Relaxed crystal structures

NaH2PO4·H2O (Pna21), relaxed in r2SCAN:
{"group": "Pna2_1", "cell": {"a": 7.568, "b": 7.825, "c": 7.342}, "sites": [["Na", "4a", 0.0014, 0.0155, 0], ["H", "4a", 0.052, 0.3913, 0.0195], ["H", "4a", 0.193, 0.7325, 0.7711], ["H", "4a", 0.2126, 0.6608, 0.1344], ["H", "4a", 0.2224, 0.4089, 0.2569], ["P", "4a", 0.1252, 0.3766, 0.7352], ["O", "4a", 0.0423, 0.5463, 0.1543], ["O", "4a", 0.076, 0.2984, 0.9279], ["O", "4a", 0.1659, 0.2119, 0.6193], ["O", "4a", 0.1631, 0.8537, 0.7685], ["O", "4a", 0.2201, 0.9954, 0.247]]}

NaOH (Cmcm), relaxed in r2SCAN:
{"group": "Cmcm", "cell": {"a": 3.382, "b": 11.035, "c": 3.37}, "sites": [["Na", "4c", 0, 0.1609, 0.25], ["O", "4c", 0, 0.3681, 0.25], ["H", "4c", 0, 0.4553, 0.25]]}

NaOH (P21/m), relaxed in r2SCAN:
{"group": "P2_1/m", "cell": {"a": 3.367, "b": 3.4, "c": 5.535, "beta": 103.83}, "sites": [["Na", "2e", 0.6833, 0.25, 0.3157], ["O", "2e", 0.8223, 0.25, 0.743], ["H", "2e", 0.9827, 0.25, 0.912]]}

NaOH (Pbcm), relaxed in r2SCAN:
{"group": "Pbcm", "cell": {"a": 3.131, "b": 5.929, "c": 6.123}, "sites": [["Na", "4c", 0.1631, 0.25, 0], ["O", "4d", 0.7104, 0.4276, 0.25], ["H", "4d", 0.4527, 0.517, 0.25]]}

NaOH (P21/c), relaxed in r2SCAN:
{"group": "P2_1/a", "cell": {"a": 6.913, "b": 3.392, "c": 5.452, "beta": 113.52}, "sites": [["Na", "4e", 0.5644, 0.2621, 0.3015], ["O", "4e", 0.2192, 0.2175, 0.7639], ["H", "4e", 0.2319, 0.3703, 0.9197]]}

NaOH (I41md), relaxed in r2SCAN:
{"group": "I4_1md", "cell": {"a": 3.334, "c": 10.184}, "sites": [["Na", "4a", 0, 0, 0], ["O", "4a", 0, 0, 0.4231], ["H", "4a", 0, 0, 0.5182]]}

NaOH (Cmcm), relaxed in r2SCAN:
{"group": "Cmcm", "cell": {"a": 3.613, "b": 5.129, "c": 6.119}, "sites": [["Na", "4a", 0, 0, 0], ["O", "4c", 0, 0.349, 0.25], ["H", "4c", 0, 0.5373, 0.25]]}

NaOH (P63/mcm), relaxed in r2SCAN:
{"group": "P6_3/mcm", "cell": {"a": 5.637, "c": 6.273}, "sites": [["Na", "2b", 0, 0, 0], ["Na", "4d", "1/3", "2/3", 0], ["O", "6g", 0.3426, 0, 0.25], ["H", "6g", 0.5144, 0, 0.25]]}

NaH2PO4 (Fdd2), relaxed in r2SCAN:
{"group": "Fdd2", "cell": {"a": 9.91, "b": 10.039, "c": 6.353}, "sites": [["Na", "8a", 0, 0, 0.53], ["P", "8a", 0, 0, 0.0045], ["O", "16b", 0.1186, -0.0469, 0.1551], ["O", "16b", 0.048, 0.1187, -0.1213], ["H", "16b", 0.1954, 0.0218, 0.1483]]}

NaOH (P213), relaxed in r2SCAN:
{"group": "P2_13", "cell": {"a": 4.942}, "sites": [["Na", "4a", 0.2068, 0.2068, 0.2068], ["O", "4a", 0.7576, 0.7576, 0.7576], ["H", "4a", 0.8698, 0.8698, 0.8698]]}

NaOH (Pnma), relaxed in r2SCAN:
{"group": "Pnma", "cell": {"a": 4.895, "b": 4.704, "c": 5.075}, "sites": [["Na", "4c", 0.2026, 0.25, 0.0872], ["O", "4c", 0.255, 0.25, 0.5522], ["H", "4c", 0.0924, 0.25, 0.6599]]}
